Relaxed structures from a DFT study of Hf(HI)N adsorbed on Hf/N-terminated HfN(100)

They can include metastable forms and reference structures, such as a clean host or a free molecule. Learned potentials proposed many of the starting structures, and made any amorphous part.

A slab (HHf41IN41, net moment 0.8 μB), relaxed in rev-vdW-DF2 with the first 40 atoms held:
84
Lattice="10.1277 0 0 0 10.1277 0 0 0 25" pbc="T T F"
N 0.01 0 6
Hf 5.074 0 6
N 3.048 1.013 6
Hf 8.112 1.013 6
Hf 1.023 2.026 6
N 6.087 2.026 6
Hf 4.061 3.038 6
N 9.125 3.038 6
N 2.035 4.051 6
Hf 7.099 4.051 6
Hf 0.01 5.064 6
N 5.074 5.064 6
Hf 3.048 6.077 6
N 8.112 6.077 6
N 1.023 7.089 6
Hf 6.087 7.089 6
N 4.061 8.102 6
Hf 9.125 8.102 6
Hf 2.035 9.115 6
N 7.099 9.115 6
Hf 0.01 0 8.265
N 5.074 0 8.265
Hf 3.048 1.013 8.265
N 8.112 1.013 8.265
N 1.023 2.026 8.265
Hf 6.087 2.026 8.265
N 4.061 3.038 8.265
Hf 9.125 3.038 8.265
Hf 2.035 4.051 8.265
N 7.099 4.051 8.265
N 0.01 5.064 8.265
Hf 5.074 5.064 8.265
N 3.048 6.077 8.265
Hf 8.112 6.077 8.265
Hf 1.023 7.089 8.265
N 6.087 7.089 8.265
Hf 4.061 8.102 8.265
N 9.125 8.102 8.265
N 2.035 9.115 8.265
Hf 7.099 9.115 8.265
Hf 8.112 1.015 10.508
Hf 1.037 2.051 10.512
Hf 4.04 3.074 10.52
Hf 7.085 4.064 10.527
Hf 0.05 5.064 10.521
Hf 6.061 7.079 10.524
Hf 9.142 8.09 10.526
Hf 2.043 9.091 10.522
Hf 5.065 10.117 10.525
N 0.014 0.01 10.562
N 3.048 1.018 10.561
N 6.078 2.027 10.558
N 9.124 3.042 10.564
N 2.036 4.05 10.577
N 5.067 5.065 10.569
Hf 3.041 6.064 10.618
N 8.12 6.078 10.564
N 1.027 7.083 10.57
N 4.054 8.088 10.569
N 7.104 9.111 10.551
Hf 0.001 0.011 12.702
Hf 3.054 1.002 12.703
Hf 6.092 2.005 12.702
Hf 9.099 3.036 12.704
Hf 8.111 6.085 12.707
Hf 7.112 9.119 12.705
N 5.086 0.029 12.846
N 8.118 1.015 12.844
N 1.009 2.003 12.806
N 4.079 3.007 12.759
Hf 5.151 5.044 12.806
N 10.105 5.055 12.76
N 3.056 6.087 12.835
Hf 0.965 7.142 12.805
N 6.112 7.1 12.802
Hf 4.109 8.182 12.782
N 2.018 9.144 12.797
N 7.114 4.048 12.86
N 9.114 8.108 12.864
Hf 2.006 3.995 13.08
Hf 3.051 6.078 14.942
N 2.195 4.374 15
I 4.25 8.466 16.214
H 4.338 8.611 18.079

A slab (HHf41IN41), relaxed in rev-vdW-DF2 with the first 40 atoms held:
84
Lattice="10.1277 0 0 0 10.1277 0 0 0 25" pbc="T T F"
N 0.01 0 6
Hf 5.074 0 6
N 3.048 1.013 6
Hf 8.112 1.013 6
Hf 1.023 2.026 6
N 6.087 2.026 6
Hf 4.061 3.038 6
N 9.125 3.038 6
N 2.035 4.051 6
Hf 7.099 4.051 6
Hf 0.01 5.064 6
N 5.074 5.064 6
Hf 3.048 6.077 6
N 8.112 6.077 6
N 1.023 7.089 6
Hf 6.087 7.089 6
N 4.061 8.102 6
Hf 9.125 8.102 6
Hf 2.035 9.115 6
N 7.099 9.115 6
Hf 0.01 0 8.265
N 5.074 0 8.265
Hf 3.048 1.013 8.265
N 8.112 1.013 8.265
N 1.023 2.026 8.265
Hf 6.087 2.026 8.265
N 4.061 3.038 8.265
Hf 9.125 3.038 8.265
Hf 2.035 4.051 8.265
N 7.099 4.051 8.265
N 0.01 5.064 8.265
Hf 5.074 5.064 8.265
N 3.048 6.077 8.265
Hf 8.112 6.077 8.265
Hf 1.023 7.089 8.265
N 6.087 7.089 8.265
Hf 4.061 8.102 8.265
N 9.125 8.102 8.265
N 2.035 9.115 8.265
Hf 7.099 9.115 8.265
Hf 5.08 0.008 10.526
Hf 8.11 1.032 10.516
Hf 1.01 2.034 10.521
Hf 4.082 3.055 10.524
Hf 10.101 5.063 10.521
Hf 3.061 6.065 10.525
Hf 6.103 7.055 10.521
Hf 9.11 8.075 10.512
Hf 2.036 9.113 10.51
N 3.046 1.017 10.552
N 6.094 2.039 10.574
N 9.12 3.045 10.586
N 2.025 4.05 10.567
Hf 7.102 4.071 10.62
N 5.08 5.065 10.562
N 8.114 6.08 10.581
N 1.021 7.085 10.56
N 4.068 8.1 10.558
N 7.099 9.111 10.554
N 0.007 10.117 10.559
Hf 3.037 1.012 12.704
Hf 2.033 4.045 12.712
Hf 1.046 7.093 12.7
Hf 4.055 8.125 12.704
Hf 7.095 9.125 12.696
Hf 0.017 10.114 12.7
N 8.127 0.976 12.792
Hf 6.066 1.954 12.757
N 4.04 3.019 12.799
Hf 9.164 2.975 12.8
N 0.038 5.066 12.768
Hf 4.991 5.086 12.801
N 3.028 6.086 12.849
N 6.071 7.126 12.759
N 9.136 8.121 12.807
N 2.03 9.115 12.846
N 1.028 2.02 12.859
N 7.083 4.064 12.856
N 5.069 10.113 12.863
Hf 8.141 6.131 13.045
Hf 7.001 4.158 14.982
N 7.985 5.757 14.996
I 4.41 4.516 16.285
H 3.935 4.135 18.001

A slab (HHf41IN41), relaxed in rev-vdW-DF2 with the first 40 atoms held:
84
Lattice="10.1277 0 0 0 10.1277 0 0 0 25" pbc="T T F"
N 0.01 0 6
Hf 5.074 0 6
N 3.048 1.013 6
Hf 8.112 1.013 6
Hf 1.023 2.026 6
N 6.087 2.026 6
Hf 4.061 3.038 6
N 9.125 3.038 6
N 2.035 4.051 6
Hf 7.099 4.051 6
Hf 0.01 5.064 6
N 5.074 5.064 6
Hf 3.048 6.077 6
N 8.112 6.077 6
N 1.023 7.089 6
Hf 6.087 7.089 6
N 4.061 8.102 6
Hf 9.125 8.102 6
Hf 2.035 9.115 6
N 7.099 9.115 6
Hf 0.01 0 8.265
N 5.074 0 8.265
Hf 3.048 1.013 8.265
N 8.112 1.013 8.265
N 1.023 2.026 8.265
Hf 6.087 2.026 8.265
N 4.061 3.038 8.265
Hf 9.125 3.038 8.265
Hf 2.035 4.051 8.265
N 7.099 4.051 8.265
N 0.01 5.064 8.265
Hf 5.074 5.064 8.265
N 3.048 6.077 8.265
Hf 8.112 6.077 8.265
Hf 1.023 7.089 8.265
N 6.087 7.089 8.265
Hf 4.061 8.102 8.265
N 9.125 8.102 8.265
N 2.035 9.115 8.265
Hf 7.099 9.115 8.265
Hf 5.068 0.007 10.525
Hf 8.147 1.033 10.52
Hf 4.037 3.038 10.525
Hf 7.125 4.038 10.514
Hf 0.014 5.027 10.522
Hf 3.04 6.059 10.523
Hf 6.087 7.09 10.512
N 4.057 8.1 10.544
Hf 9.133 8.114 10.523
Hf 2.026 9.132 10.516
N 0.013 0.007 10.587
N 3.036 1.018 10.573
Hf 1.009 2.042 10.62
N 6.092 2.027 10.563
N 9.122 3.04 10.582
N 2.028 4.049 10.56
N 5.086 5.062 10.559
N 8.116 6.076 10.561
N 1.024 7.082 10.56
N 7.103 9.124 10.563
Hf 6.073 2.022 12.704
Hf 5.083 5.073 12.705
Hf 8.111 6.104 12.702
Hf 1.032 7.095 12.703
Hf 4.065 8.089 12.697
Hf 7.084 9.114 12.707
Hf 3.104 0.957 12.757
N 8.088 0.997 12.763
N 4.091 3.041 12.799
Hf 2.09 4.115 12.799
N 7.079 4.065 12.808
N 10.123 5.102 12.76
N 6.089 7.087 12.847
N 2.052 9.084 12.795
Hf 0.015 10.056 12.801
N 1.028 2.044 12.856
N 3.057 6.094 12.852
N 9.126 8.095 12.857
N 5.09 10.121 12.862
Hf 9.068 3.067 13.045
Hf 1.038 2.174 14.982
N 9.416 2.857 14.996
I 2.863 4.055 16.283
H 3.46 4.075 18.006

A slab (HHf41IN41), relaxed in rev-vdW-DF2 with the first 40 atoms held:
84
Lattice="10.1277 0 0 0 10.1277 0 0 0 25" pbc="T T F"
N 0.01 0 6
Hf 5.074 0 6
N 3.048 1.013 6
Hf 8.112 1.013 6
Hf 1.023 2.026 6
N 6.087 2.026 6
Hf 4.061 3.038 6
N 9.125 3.038 6
N 2.035 4.051 6
Hf 7.099 4.051 6
Hf 0.01 5.064 6
N 5.074 5.064 6
Hf 3.048 6.077 6
N 8.112 6.077 6
N 1.023 7.089 6
Hf 6.087 7.089 6
N 4.061 8.102 6
Hf 9.125 8.102 6
Hf 2.035 9.115 6
N 7.099 9.115 6
Hf 0.01 0 8.265
N 5.074 0 8.265
Hf 3.048 1.013 8.265
N 8.112 1.013 8.265
N 1.023 2.026 8.265
Hf 6.087 2.026 8.265
N 4.061 3.038 8.265
Hf 9.125 3.038 8.265
Hf 2.035 4.051 8.265
N 7.099 4.051 8.265
N 0.01 5.064 8.265
Hf 5.074 5.064 8.265
N 3.048 6.077 8.265
Hf 8.112 6.077 8.265
Hf 1.023 7.089 8.265
N 6.087 7.089 8.265
Hf 4.061 8.102 8.265
N 9.125 8.102 8.265
N 2.035 9.115 8.265
Hf 7.099 9.115 8.265
Hf 5.086 0.026 10.513
Hf 8.095 1.046 10.52
Hf 1.011 2.035 10.524
Hf 4.098 3.041 10.521
Hf 10.12 5.054 10.519
Hf 3.064 6.069 10.521
N 1.026 7.084 10.548
Hf 6.089 7.069 10.518
Hf 9.12 8.094 10.527
Hf 2.033 9.116 10.513
N 0.001 0.004 10.559
N 3.049 1.017 10.561
N 6.085 2.021 10.581
N 9.12 3.038 10.574
Hf 7.09 4.035 10.623
N 2.044 4.052 10.562
N 5.076 5.058 10.573
N 8.106 6.064 10.573
N 4.065 8.112 10.557
N 7.098 9.119 10.556
Hf 3.023 1.01 12.702
Hf 2.039 4.059 12.704
Hf 1.035 7.094 12.7
Hf 4.051 8.117 12.698
Hf 7.104 9.104 12.697
Hf 0.014 10.109 12.705
N 8.127 0.983 12.762
N 4.028 3.03 12.764
Hf 9.194 3.036 12.803
N 7.1 4.049 12.844
N 0.04 5.079 12.803
Hf 5.034 5.121 12.802
Hf 8.149 6.137 12.759
N 6.074 7.124 12.8
N 2.039 9.117 12.85
N 5.06 10.107 12.808
N 1.034 2.026 12.857
N 3.042 6.084 12.859
N 9.131 8.118 12.867
Hf 6.056 1.967 13.02
N 6.224 2.301 14.995
Hf 7.067 3.99 14.976
I 6.578 3.022 17.802
H 7.002 3.88 19.169

A slab (HHf41IN41), relaxed in rev-vdW-DF2 with the first 40 atoms held:
84
Lattice="10.1277 0 0 0 10.1277 0 0 0 25" pbc="T T F"
N 0.01 0 6
Hf 5.074 0 6
N 3.048 1.013 6
Hf 8.112 1.013 6
Hf 1.023 2.026 6
N 6.087 2.026 6
Hf 4.061 3.038 6
N 9.125 3.038 6
N 2.035 4.051 6
Hf 7.099 4.051 6
Hf 0.01 5.064 6
N 5.074 5.064 6
Hf 3.048 6.077 6
N 8.112 6.077 6
N 1.023 7.089 6
Hf 6.087 7.089 6
N 4.061 8.102 6
Hf 9.125 8.102 6
Hf 2.035 9.115 6
N 7.099 9.115 6
Hf 0.01 0 8.265
N 5.074 0 8.265
Hf 3.048 1.013 8.265
N 8.112 1.013 8.265
N 1.023 2.026 8.265
Hf 6.087 2.026 8.265
N 4.061 3.038 8.265
Hf 9.125 3.038 8.265
Hf 2.035 4.051 8.265
N 7.099 4.051 8.265
N 0.01 5.064 8.265
Hf 5.074 5.064 8.265
N 3.048 6.077 8.265
Hf 8.112 6.077 8.265
Hf 1.023 7.089 8.265
N 6.087 7.089 8.265
Hf 4.061 8.102 8.265
N 9.125 8.102 8.265
N 2.035 9.115 8.265
Hf 7.099 9.115 8.265
Hf 8.113 1.004 10.501
Hf 1.011 2.026 10.482
Hf 4.081 3.069 10.5
Hf 7.098 4.074 10.53
Hf 10.11 5.067 10.533
Hf 3.082 6.089 10.516
Hf 9.104 8.098 10.533
Hf 2.035 9.107 10.535
Hf 5.076 10.091 10.51
N 0.01 0.005 10.613
N 3.049 1.026 10.565
N 6.087 2.021 10.567
N 9.126 3.03 10.616
N 2.033 4.055 10.566
N 5.076 5.062 10.583
N 8.102 6.078 10.58
N 1.021 7.089 10.576
Hf 6.08 7.069 10.619
N 4.065 8.095 10.562
N 7.095 9.106 10.57
Hf 3.048 1.02 12.692
N 8.041 1.018 12.694
Hf 6.081 2.008 12.7
N 1.112 2.058 12.681
Hf 2.019 4.064 12.696
Hf 1.012 7.116 12.72
N 5.05 0.016 12.78
Hf 10.125 0.072 12.838
N 4.047 3.014 12.799
N 7.13 3.996 12.773
Hf 8.19 6.023 12.824
N 3.007 6.073 12.756
N 6.092 7.09 12.846
Hf 3.985 8.148 12.8
N 9.139 8.123 12.809
Hf 7.134 9.175 12.791
Hf 9.151 2.941 12.852
N 0.031 5.047 12.874
N 2.01 9.139 12.886
Hf 5.035 4.997 13.072
H 9.645 1.573 14.373
Hf 6.064 7.06 14.941
N 5.195 5.361 14.991
I 7.231 9.605 15.82
